Relaxed structures from a DFT study of these cases:
- bis(ethylcyclopentadienyl)ruthenium adsorbed on a full inhibitor layer of methoxytrimethylsilane (bound by SiMe3(OMe) → SiC4H11O* + ½ H2; 2.5 per nm²) on bare Ru(0001)
- the reaction Ru(EtCp)2 → C14H17Ru* + H* (by C-H scission; Ru(EtCp)2 = bis(ethylcyclopentadienyl)ruthenium) at a full inhibitor layer of methoxytrimethylsilane (bound by SiMe3(OMe) → SiC4H11O* + ½ H2; 2.5 per nm²) on bare Ru(0001)
- bis(ethylcyclopentadienyl)ruthenium adsorbed on a full inhibitor layer of methoxytrimethylsilane (bound by SiMe3(OMe) → SiC4H11O* + ½ H2; 2.5 per nm²), less one molecule per cell, on bare Ru(0001)
- the reaction Ru(EtCp)2 → C14H17Ru* + H* (by C-H scission; Ru(EtCp)2 = bis(ethylcyclopentadienyl)ruthenium) at a full inhibitor layer of methoxytrimethylsilane (bound by SiMe3(OMe) → SiC4H11O* + ½ H2; 2.5 per nm²), less one molecule per cell, on bare Ru(0001)

They can include metastable forms and reference structures, such as a clean host or a free molecule. Learned potentials proposed many of the starting structures, and made any amorphous part.

A slab (C30H62O4Ru101Si4), relaxed in r2SCAN+rVV10 with the first 50 atoms held:
201
Lattice="13.485 0 0 -6.7425 11.6784 0 0 0 30" pbc="T T F"
Ru 0 1.557 6
Ru 2.697 1.557 6
Ru 5.394 1.557 6
Ru 8.091 1.557 6
Ru 10.788 1.557 6
Ru -1.349 3.893 6
Ru 1.348 3.893 6
Ru 4.045 3.893 6
Ru 6.742 3.893 6
Ru 9.439 3.893 6
Ru -2.697 6.229 6
Ru 0 6.229 6
Ru 2.697 6.229 6
Ru 5.394 6.229 6
Ru 8.091 6.229 6
Ru -4.046 8.564 6
Ru -1.349 8.564 6
Ru 1.348 8.564 6
Ru 4.045 8.564 6
Ru 6.742 8.564 6
Ru -5.394 10.9 6
Ru -2.697 10.9 6
Ru 0 10.9 6
Ru 2.697 10.9 6
Ru 5.394 10.9 6
Ru 1.348 0.779 8.126
Ru 4.045 0.779 8.126
Ru 6.742 0.779 8.126
Ru 9.439 0.779 8.126
Ru 12.136 0.779 8.126
Ru 0 3.114 8.126
Ru 2.697 3.114 8.126
Ru 5.394 3.114 8.126
Ru 8.091 3.114 8.126
Ru 10.788 3.114 8.126
Ru -1.349 5.45 8.126
Ru 1.348 5.45 8.126
Ru 4.045 5.45 8.126
Ru 6.742 5.45 8.126
Ru 9.439 5.45 8.126
Ru -2.697 7.786 8.126
Ru 0 7.786 8.126
Ru 2.697 7.786 8.126
Ru 5.394 7.786 8.126
Ru 8.091 7.786 8.126
Ru -4.046 10.121 8.126
Ru -1.349 10.121 8.126
Ru 1.348 10.121 8.126
Ru 4.045 10.121 8.126
Ru 6.742 10.121 8.126
Ru 8.065 1.547 10.209
Ru 5.394 1.56 10.24
Ru 4.045 3.883 10.243
Ru 6.746 3.894 10.244
Ru -2.701 6.229 10.228
Ru -0.01 6.234 10.246
Ru 2.693 6.24 10.238
Ru 8.109 6.228 10.194
Ru -5.386 10.912 10.232
Ru 0.009 10.907 10.231
Ru 5.385 10.907 10.245
Ru 0.003 1.552 10.263
Ru 2.705 1.554 10.268
Ru 10.783 1.554 10.271
Ru -1.356 3.901 10.257
Ru 1.35 3.887 10.259
Ru 9.443 3.895 10.258
Ru 5.411 6.236 10.251
Ru 6.747 8.548 10.253
Ru -4.048 8.554 10.264
Ru -1.35 8.562 10.263
Ru 1.348 8.557 10.255
Ru 4.045 8.567 10.266
Ru -2.693 10.894 10.264
Ru 2.704 10.914 10.262
Ru 4.069 0.737 12.345
Ru 1.366 0.793 12.284
Ru 12.18 0.761 12.343
Ru -0.006 3.113 12.297
Ru 2.669 3.076 12.312
Ru 8.103 3.117 12.325
Ru 10.775 3.159 12.311
Ru -1.313 5.433 12.342
Ru 1.337 5.441 12.283
Ru 6.723 5.423 12.322
Ru 4.054 5.473 12.293
Ru 9.421 5.457 12.282
Ru -2.693 7.757 12.292
Ru -0.002 7.825 12.347
Ru 2.697 7.823 12.284
Ru 5.363 7.804 12.346
Ru 8.087 7.81 12.347
Ru -4.024 10.088 12.301
Ru -1.327 10.124 12.28
Ru 1.369 10.104 12.29
Ru 4.016 10.112 12.297
Ru 6.77 10.115 12.276
Ru 6.734 0.762 12.357
Ru 9.477 0.764 12.508
Ru 5.334 3.166 12.509
C 8.014 1.486 13.766
C 5.494 4.769 13.826
H 8.082 2.662 14.058
C -0.082 4.969 14.076
H 4.462 5.282 14.089
C 7.861 9.084 14.092
H 1.058 5.162 14.165
H 7.16 10.002 14.162
O 12.102 0.556 14.544
H -0.175 3.953 14.512
H -4.673 9.474 14.507
O 4.36 0.763 14.551
Si 4.642 2.463 14.65
H 2.147 3.054 14.624
O 0.101 7.666 14.601
Si 10.421 0.936 14.659
O 5.44 7.834 14.664
H 7.749 1.13 14.769
H 10.777 3.446 14.839
H 5.961 4.807 14.813
H 3.43 7.466 14.837
H -2.92 6.859 14.923
H 0.933 9.508 14.951
H 8.054 5.861 15.2
H -0.829 9.425 15.182
H 2.497 0.193 15.261
H 0.509 0.373 15.281
C 2.996 3.133 15.325
Si -0.538 6.275 15.321
C 0.115 8.891 15.335
H -2.95 10.655 15.348
H -0.145 2.02 15.359
Si 6.95 8.093 15.378
C 3.561 0.039 15.469
C -0.393 0.96 15.471
C 10.446 2.635 15.507
C 4.304 7.568 15.489
H 3.088 4.184 15.608
H 3.241 10.374 15.621
C -2.313 6.558 15.783
H 6.839 2.78 15.882
H 9.45 2.915 15.859
C 7.703 6.512 16.004
H 4.441 6.635 16.047
C 3.107 11.395 15.985
H 2.699 2.566 16.216
C 5.79 2.643 16.151
H -2.758 5.646 16.193
H 4.137 8.391 16.189
H 2.05 11.521 16.236
H 11.116 2.628 16.374
H 0.268 8.698 16.4
H 3.787 0.349 16.495
H 12.749 0.771 16.493
H 6.972 5.966 16.61
H -2.37 7.339 16.55
H 6.006 10.034 16.615
H 5.487 3.517 16.737
H 1.507 5.971 16.704
H 8.549 6.746 16.656
H 5.718 1.775 16.813
H -0.725 11.227 16.793
C 0.431 5.994 16.901
C 6.629 9.174 16.877
H 3.685 11.517 16.908
H 0.156 5.026 17.332
H 7.577 9.557 17.265
H -2.9 9.843 17.634
H 0.235 6.755 17.661
H 6.139 8.634 17.692
C -0.832 10.715 17.739
H -4.716 11.581 18.048
H 1.437 1.562 18.17
C -1.978 9.982 18.181
H 3.769 2.239 18.343
H 0.384 0.22 18.62
C 1.414 0.579 18.647
H 1.146 11.074 18.723
C 0.164 10.625 18.758
H -2.666 6.914 18.855
C 4.115 1.864 19.295
H 6.204 2.662 19.397
C -1.706 9.449 19.481
Ru -1.598 11.63 19.559
C -0.374 9.848 19.83
C 5.408 2.096 19.856
C -2.432 7.084 19.908
C 1.927 0.642 20.079
H -1.402 6.762 20.074
H -3.647 8.86 20.106
C 3.359 1.057 20.207
C -2.608 8.56 20.275
H -3.088 6.45 20.507
H -4.944 11.348 20.564
H 1.31 1.347 20.651
H 0.128 9.607 20.755
C 5.462 1.433 21.12
C 4.202 0.793 21.332
H -2.41 8.704 21.34
H 6.307 1.413 21.791
H 3.925 0.204 22.194

A slab (C30H62O4Ru101Si4), relaxed in r2SCAN+rVV10 with the first 50 atoms held:
201
Lattice="13.485 0 0 -6.7425 11.6784 0 0 0 30" pbc="T T F"
Ru 0 1.557 6
Ru 2.697 1.557 6
Ru 5.394 1.557 6
Ru 8.091 1.557 6
Ru 10.788 1.557 6
Ru -1.349 3.893 6
Ru 1.348 3.893 6
Ru 4.045 3.893 6
Ru 6.742 3.893 6
Ru 9.439 3.893 6
Ru -2.697 6.229 6
Ru 0 6.229 6
Ru 2.697 6.229 6
Ru 5.394 6.229 6
Ru 8.091 6.229 6
Ru -4.046 8.564 6
Ru -1.349 8.564 6
Ru 1.348 8.564 6
Ru 4.045 8.564 6
Ru 6.742 8.564 6
Ru -5.394 10.9 6
Ru -2.697 10.9 6
Ru 0 10.9 6
Ru 2.697 10.9 6
Ru 5.394 10.9 6
Ru 1.348 0.779 8.126
Ru 4.045 0.779 8.126
Ru 6.742 0.779 8.126
Ru 9.439 0.779 8.126
Ru 12.136 0.779 8.126
Ru 0 3.114 8.126
Ru 2.697 3.114 8.126
Ru 5.394 3.114 8.126
Ru 8.091 3.114 8.126
Ru 10.788 3.114 8.126
Ru -1.349 5.45 8.126
Ru 1.348 5.45 8.126
Ru 4.045 5.45 8.126
Ru 6.742 5.45 8.126
Ru 9.439 5.45 8.126
Ru -2.697 7.786 8.126
Ru 0 7.786 8.126
Ru 2.697 7.786 8.126
Ru 5.394 7.786 8.126
Ru 8.091 7.786 8.126
Ru -4.046 10.121 8.126
Ru -1.349 10.121 8.126
Ru 1.348 10.121 8.126
Ru 4.045 10.121 8.126
Ru 6.742 10.121 8.126
Ru 8.065 1.547 10.209
Ru 5.394 1.56 10.24
Ru 4.045 3.882 10.243
Ru 6.746 3.893 10.244
Ru -2.701 6.229 10.228
Ru -0.01 6.234 10.246
Ru 2.693 6.24 10.238
Ru 8.109 6.228 10.194
Ru -5.386 10.912 10.232
Ru 0.009 10.907 10.231
Ru 5.385 10.907 10.245
Ru 0.003 1.552 10.263
Ru 2.705 1.553 10.269
Ru 10.783 1.554 10.27
Ru -1.356 3.901 10.256
Ru 1.35 3.887 10.258
Ru 9.443 3.894 10.257
Ru 5.411 6.236 10.251
Ru 6.747 8.548 10.252
Ru -4.048 8.554 10.264
Ru -1.35 8.561 10.263
Ru 1.348 8.557 10.255
Ru 4.045 8.567 10.266
Ru -2.693 10.894 10.264
Ru 2.704 10.914 10.262
Ru 4.07 0.737 12.346
Ru 1.366 0.793 12.284
Ru 12.18 0.761 12.342
Ru -0.006 3.112 12.296
Ru 2.669 3.076 12.311
Ru 8.104 3.116 12.326
Ru 10.775 3.159 12.309
Ru -1.312 5.432 12.343
Ru 1.338 5.441 12.283
Ru 6.723 5.423 12.322
Ru 4.054 5.473 12.293
Ru 9.422 5.456 12.282
Ru -2.693 7.757 12.292
Ru -0.003 7.824 12.346
Ru 2.697 7.823 12.284
Ru 5.363 7.804 12.346
Ru 8.087 7.81 12.346
Ru -4.024 10.087 12.302
Ru -1.327 10.124 12.28
Ru 1.369 10.104 12.29
Ru 4.016 10.111 12.297
Ru 6.77 10.114 12.276
Ru 6.735 0.762 12.358
Ru 9.479 0.764 12.509
Ru 5.333 3.166 12.509
C 8.015 1.484 13.767
C 5.491 4.769 13.824
H 8.086 2.661 14.058
C -0.076 4.964 14.074
H 4.458 5.282 14.087
C 7.863 9.086 14.09
H 1.066 5.156 14.16
H 7.157 9.999 14.163
O 12.107 0.554 14.543
H -0.168 3.946 14.507
H -4.672 9.48 14.504
O 4.367 0.763 14.555
H 2.147 3.028 14.637
O 0.091 7.662 14.598
Si 10.423 0.922 14.662
Si 4.646 2.463 14.651
O 5.444 7.836 14.665
H 7.75 1.13 14.771
H 5.956 4.81 14.812
H 3.431 7.49 14.844
H 10.801 3.422 14.888
H -2.927 6.765 14.948
H 0.943 9.494 14.956
H 0.536 0.427 15.23
H 8.052 5.851 15.186
H -0.821 9.427 15.185
H 2.514 0.19 15.289
C 2.999 3.127 15.331
Si -0.524 6.265 15.326
C 0.118 8.883 15.336
H -0.185 2.04 15.386
Si 6.957 8.088 15.374
H -2.933 10.651 15.353
C 3.58 0.035 15.481
C -0.386 0.967 15.463
C 10.44 2.608 15.535
C 4.311 7.565 15.492
H 3.081 4.183 15.599
H 3.242 10.345 15.59
C -2.297 6.526 15.811
H 6.844 2.817 15.868
H 9.438 2.895 15.863
C 7.709 6.503 15.992
H 4.44 6.616 16.026
C 3.113 11.361 15.97
C 5.802 2.652 16.145
H 2.716 2.57 16.233
H 4.16 8.372 16.212
H 2.058 11.486 16.227
H -2.708 5.628 16.282
H 11.083 2.578 16.422
H 0.268 8.684 16.4
H 3.82 0.342 16.505
H 12.788 0.727 16.485
H -2.358 7.347 16.534
H 6.98 5.96 16.603
H 8.561 6.733 16.639
H 6.023 10.025 16.624
H 5.483 3.513 16.743
H 1.547 6.031 16.679
H 5.756 1.777 16.801
H -0.674 11.252 16.772
C 0.475 5.996 16.889
C 6.645 9.163 16.879
H 3.696 11.467 16.893
H 0.254 5.007 17.302
H 7.597 9.543 17.261
H -2.803 9.82 17.649
H 0.253 6.731 17.668
H 6.161 8.621 17.696
C -0.755 10.743 17.722
H -4.644 11.489 18.078
H 1.495 1.468 18.157
C -1.877 9.983 18.183
H 3.797 2.215 18.324
H 0.454 0.129 18.645
C 1.481 0.498 18.661
C 0.256 10.683 18.729
H 1.225 11.158 18.682
H -2.369 6.867 18.91
C 4.157 1.855 19.276
H 6.235 2.686 19.35
C -1.575 9.462 19.481
Ru -1.518 11.646 19.545
C 5.451 2.115 19.824
C -0.249 9.897 19.812
C -2.176 7.075 19.964
C 1.998 0.602 20.089
H -3.491 8.786 20.092
C 3.424 1.041 20.2
H -1.135 6.816 20.167
C -2.441 8.548 20.287
H 1.372 1.311 20.646
H -2.813 6.421 20.561
H -4.855 11.318 20.597
H 0.269 9.677 20.734
C 5.529 1.463 21.092
C 4.282 0.801 21.321
H -2.27 8.731 21.351
H 6.383 1.456 21.752
H 4.026 0.21 22.188

A slab (C16H44O4Ru100Si4), relaxed in r2SCAN+rVV10 with the first 50 atoms held:
168
Lattice="13.485 0 0 -6.7425 11.6784 0 0 0 25" pbc="T T F"
Ru 0 1.557 6
Ru 2.697 1.557 6
Ru 5.394 1.557 6
Ru 8.091 1.557 6
Ru 10.788 1.557 6
Ru -1.349 3.893 6
Ru 1.348 3.893 6
Ru 4.045 3.893 6
Ru 6.742 3.893 6
Ru 9.439 3.893 6
Ru -2.697 6.229 6
Ru 0 6.229 6
Ru 2.697 6.229 6
Ru 5.394 6.229 6
Ru 8.091 6.229 6
Ru -4.046 8.564 6
Ru -1.349 8.564 6
Ru 1.348 8.564 6
Ru 4.045 8.564 6
Ru 6.742 8.564 6
Ru -5.394 10.9 6
Ru -2.697 10.9 6
Ru 0 10.9 6
Ru 2.697 10.9 6
Ru 5.394 10.9 6
Ru 1.348 0.779 8.126
Ru 4.045 0.779 8.126
Ru 6.742 0.779 8.126
Ru 9.439 0.779 8.126
Ru 12.136 0.779 8.126
Ru 0 3.114 8.126
Ru 2.697 3.114 8.126
Ru 5.394 3.114 8.126
Ru 8.091 3.114 8.126
Ru 10.788 3.114 8.126
Ru -1.349 5.45 8.126
Ru 1.348 5.45 8.126
Ru 4.045 5.45 8.126
Ru 6.742 5.45 8.126
Ru 9.439 5.45 8.126
Ru -2.697 7.786 8.126
Ru 0 7.786 8.126
Ru 2.697 7.786 8.126
Ru 5.394 7.786 8.126
Ru 8.091 7.786 8.126
Ru -4.046 10.121 8.126
Ru -1.349 10.121 8.126
Ru 1.348 10.121 8.126
Ru 4.045 10.121 8.126
Ru 6.742 10.121 8.126
Ru 8.069 1.547 10.209
Ru 5.399 1.559 10.242
Ru 4.049 3.894 10.247
Ru 6.748 3.878 10.238
Ru -2.699 6.226 10.229
Ru -0.009 6.236 10.246
Ru 2.695 6.242 10.209
Ru 5.387 6.235 10.248
Ru 8.108 6.226 10.232
Ru 6.746 8.551 10.247
Ru -5.384 10.912 10.23
Ru 0.013 10.906 10.231
Ru 5.387 10.906 10.243
Ru 0.006 1.553 10.261
Ru 2.708 1.552 10.267
Ru 10.786 1.553 10.271
Ru -1.35 3.903 10.259
Ru 1.352 3.892 10.257
Ru 9.447 3.891 10.256
Ru -4.047 8.552 10.266
Ru -1.348 8.561 10.263
Ru 1.35 8.557 10.255
Ru 4.044 8.566 10.268
Ru -2.69 10.894 10.263
Ru 2.707 10.913 10.263
Ru 4.069 0.733 12.346
Ru 1.371 0.796 12.283
Ru 12.186 0.759 12.338
Ru 0.006 3.111 12.293
Ru 2.676 3.083 12.306
Ru 8.108 3.112 12.318
Ru 10.786 3.158 12.313
Ru 1.362 5.441 12.284
Ru 6.751 5.436 12.29
Ru 4.101 5.453 12.321
Ru 9.462 5.457 12.288
Ru -2.685 7.759 12.294
Ru 0.004 7.83 12.349
Ru 2.712 7.804 12.284
Ru 5.364 7.803 12.345
Ru 8.101 7.822 12.342
Ru -4.02 10.09 12.301
Ru -1.323 10.124 12.277
Ru 1.378 10.099 12.291
Ru 4.024 10.109 12.296
Ru 6.774 10.115 12.274
Ru 6.739 0.758 12.359
Ru -1.296 5.436 12.351
Ru 9.486 0.762 12.508
Ru 5.325 3.158 12.528
C 8.022 1.489 13.76
C 5.336 4.764 13.836
H 8.083 2.673 14.046
C -0.047 5 14.078
H 6.442 5.097 14.082
C 7.88 9.113 14.083
H 1.102 5.173 14.153
H 7.173 10.028 14.153
O 12.135 0.556 14.54
H -0.144 3.984 14.515
H -4.657 9.514 14.497
O 4.376 0.723 14.552
O 0.102 7.71 14.616
O 5.491 7.783 14.639
Si 10.453 0.947 14.651
Si 4.667 2.417 14.668
H 2.17 2.9 14.693
H 7.771 1.148 14.77
H 10.851 3.456 14.83
H 4.908 4.907 14.834
H 3.589 7.045 14.821
H 1.046 9.502 14.928
H -2.86 6.855 15.022
H 0.608 0.556 15.102
H 8.227 5.976 15.246
H -0.704 9.519 15.236
Si -0.473 6.297 15.342
C 0.212 8.93 15.348
H -2.82 10.566 15.315
C -0.336 1.012 15.416
H -0.221 2.098 15.367
C 3.023 3.063 15.372
Si 6.974 8.126 15.374
H 2.629 0.096 15.485
C 10.482 2.652 15.485
C 4.347 7.516 15.454
C -3.031 11.618 15.525
H 3.058 4.13 15.6
H 3.24 10.403 15.637
H 9.478 2.949 15.798
H 6.765 3.143 15.868
C -2.241 6.519 15.86
H 3.949 8.445 15.869
C 7.761 6.574 16.032
C 3.136 11.43 15.995
C 5.88 2.558 16.124
H -2.666 5.578 16.222
H 2.787 2.53 16.302
H 4.608 6.834 16.272
H 2.088 11.583 16.264
H 12.92 0.713 16.444
H 6.217 1.568 16.448
H 11.118 2.636 16.378
H 0.408 8.726 16.405
H 4.079 0.195 16.525
H 7.008 5.958 16.534
H 5.905 10.049 16.51
H 1.64 6.102 16.633
H -2.311 7.252 16.67
H 8.524 6.824 16.774
C 6.565 9.237 16.828
C 0.576 6.023 16.872
H 3.733 11.547 16.906
H 5.401 3.039 16.982
H 7.478 9.684 17.23
H 0.404 5.014 17.259
H 6.074 8.701 17.645
H 0.354 6.722 17.682

A slab (C30H62O4Ru101Si4), relaxed in r2SCAN+rVV10 with the first 50 atoms held:
201
Lattice="13.485 0 0 -6.7425 11.6784 0 0 0 30" pbc="T T F"
Ru 0 1.557 6
Ru 2.697 1.557 6
Ru 5.394 1.557 6
Ru 8.091 1.557 6
Ru 10.788 1.557 6
Ru -1.349 3.893 6
Ru 1.348 3.893 6
Ru 4.045 3.893 6
Ru 6.742 3.893 6
Ru 9.439 3.893 6
Ru -2.697 6.229 6
Ru 0 6.229 6
Ru 2.697 6.229 6
Ru 5.394 6.229 6
Ru 8.091 6.229 6
Ru -4.046 8.564 6
Ru -1.349 8.564 6
Ru 1.348 8.564 6
Ru 4.045 8.564 6
Ru 6.742 8.564 6
Ru -5.394 10.9 6
Ru -2.697 10.9 6
Ru 0 10.9 6
Ru 2.697 10.9 6
Ru 5.394 10.9 6
Ru 1.348 0.779 8.126
Ru 4.045 0.779 8.126
Ru 6.742 0.779 8.126
Ru 9.439 0.779 8.126
Ru 12.136 0.779 8.126
Ru 0 3.114 8.126
Ru 2.697 3.114 8.126
Ru 5.394 3.114 8.126
Ru 8.091 3.114 8.126
Ru 10.788 3.114 8.126
Ru -1.349 5.45 8.126
Ru 1.348 5.45 8.126
Ru 4.045 5.45 8.126
Ru 6.742 5.45 8.126
Ru 9.439 5.45 8.126
Ru -2.697 7.786 8.126
Ru 0 7.786 8.126
Ru 2.697 7.786 8.126
Ru 5.394 7.786 8.126
Ru 8.091 7.786 8.126
Ru -4.046 10.121 8.126
Ru -1.349 10.121 8.126
Ru 1.348 10.121 8.126
Ru 4.045 10.121 8.126
Ru 6.742 10.121 8.126
Ru 0.011 1.548 10.248
Ru 8.071 1.547 10.206
Ru 5.399 1.561 10.233
Ru -1.35 3.898 10.247
Ru 4.052 3.895 10.248
Ru 6.752 3.876 10.239
Ru -2.697 6.231 10.232
Ru -0.011 6.226 10.241
Ru 2.694 6.247 10.213
Ru 5.389 6.235 10.242
Ru 8.104 6.224 10.231
Ru 1.342 8.548 10.234
Ru -5.384 10.904 10.237
Ru 0.013 10.911 10.232
Ru 2.707 1.555 10.261
Ru 10.783 1.554 10.258
Ru 1.362 3.894 10.25
Ru 9.452 3.891 10.253
Ru -1.349 8.546 10.257
Ru -4.057 8.56 10.25
Ru 4.05 8.566 10.275
Ru 6.75 8.555 10.251
Ru -2.698 10.899 10.271
Ru 2.711 10.923 10.274
Ru 5.39 10.9 10.257
Ru 4.067 0.746 12.345
Ru 1.369 0.774 12.277
Ru 6.726 0.77 12.334
Ru 12.187 0.786 12.328
Ru 0.024 3.126 12.286
Ru 2.691 3.089 12.301
Ru 8.121 3.104 12.335
Ru 10.763 3.162 12.299
Ru 1.375 5.446 12.298
Ru 6.754 5.436 12.281
Ru 9.464 5.432 12.284
Ru 4.108 5.464 12.32
Ru -2.696 7.771 12.296
Ru 2.736 7.76 12.276
Ru 8.131 7.813 12.332
Ru -4.039 10.089 12.309
Ru -1.34 10.137 12.273
Ru 1.361 10.07 12.303
Ru 4.065 10.112 12.306
Ru 6.736 10.138 12.262
Ru -1.289 5.392 12.414
Ru 5.414 7.814 12.359
Ru 0.055 7.862 12.389
Ru 9.491 0.769 12.51
Ru 5.338 3.152 12.516
H -1.335 7.024 13.334
C 8.001 1.457 13.747
C 5.34 4.761 13.815
C -0.03 4.68 14.016
H 8.111 2.605 14.089
H 6.44 5.088 14.073
H 0.154 3.55 14.168
H 1.025 5.142 14.171
C 0.705 8.814 14.211
H 1.345 9.777 14.176
C 8.495 8.582 14.32
H -5.002 9.688 14.436
O 12.13 1.002 14.508
O 4.359 0.745 14.563
Si 10.449 0.605 14.666
H 7.703 1.043 14.718
Si 4.651 2.445 14.654
H 2.139 2.815 14.664
O 5.7 7.784 14.716
H 1.411 8.126 14.697
H -4.018 8.232 14.705
H -1.166 9.809 14.707
H 4.891 4.911 14.798
H 4.162 9.821 14.783
H 3.767 7.134 14.881
H 6.583 11.067 15.021
H 0.584 1.004 15.12
H 2.452 0.244 15.21
C -0.418 9.157 15.193
C 13.155 0.434 15.303
C 2.993 3.101 15.298
H 10.393 5.079 15.288
H 8.147 5.535 15.294
H 2.987 4.188 15.381
H -3.038 10.674 15.414
C 3.499 0.067 15.471
H -2.503 6.722 15.475
C 4.598 7.392 15.545
Si 7.224 7.86 15.465
H -0.932 8.233 15.46
C 3.742 10.581 15.457
H 2.732 10.266 15.726
H 9.831 2.771 15.837
Si -0.69 5.054 15.76
C -2.416 5.709 15.871
H 6.803 2.452 16.038
C 9.902 1.712 16.096
C 7.724 6.169 16.075
H 4.855 6.514 16.147
H 5.887 0.17 16.25
C 5.748 2.686 16.179
H 4.302 8.207 16.207
H -1.227 2.735 16.266
H 2.796 2.68 16.292
H 12.895 0.498 16.365
C 0.087 9.849 16.422
H 4.339 10.581 16.376
H 3.695 0.407 16.489
H 8.928 1.384 16.467
H 5.687 3.733 16.484
H 6.882 5.639 16.526
O 0.269 6.196 16.485
H 2.328 6.329 16.468
H 0.432 3.052 16.748
C -0.576 3.47 16.734
H 6.586 9.878 16.845
C -0.21 11.193 16.806
H 10.603 1.604 16.929
H -2.743 5.705 16.915
H 8.477 6.291 16.859
H 5.375 2.092 17.019
C 6.974 8.875 17.024
C 1.52 5.9 17.07
H 1.697 4.826 17.163
H 1.422 8.337 17.386
H -3.284 8.542 17.429
C 1.005 9.329 17.392
H 7.932 8.973 17.538
H 6.294 8.372 17.719
H -0.91 3.616 17.765
H -4.327 11 17.81
C 0.495 11.498 18.01
H 1.563 6.335 18.072
C -2.773 8.796 18.348
Ru -0.85 9.816 18.385
C 1.258 10.343 18.367
H 7.209 0.756 18.547
H -1.45 7.019 18.689
C -3.947 11.091 18.831
H 3.263 0.399 18.91
C -1.809 7.983 19.019
C -2.928 10.022 19.077
H 1.903 10.249 19.228
H 0.877 0.086 19.602
H -5.601 10.022 19.748
C -5.117 10.998 19.814
C -1.36 8.702 20.172
C -2.045 9.956 20.203
H -4.773 11.131 20.841
H -0.62 8.363 20.882
H -1.924 10.727 20.95
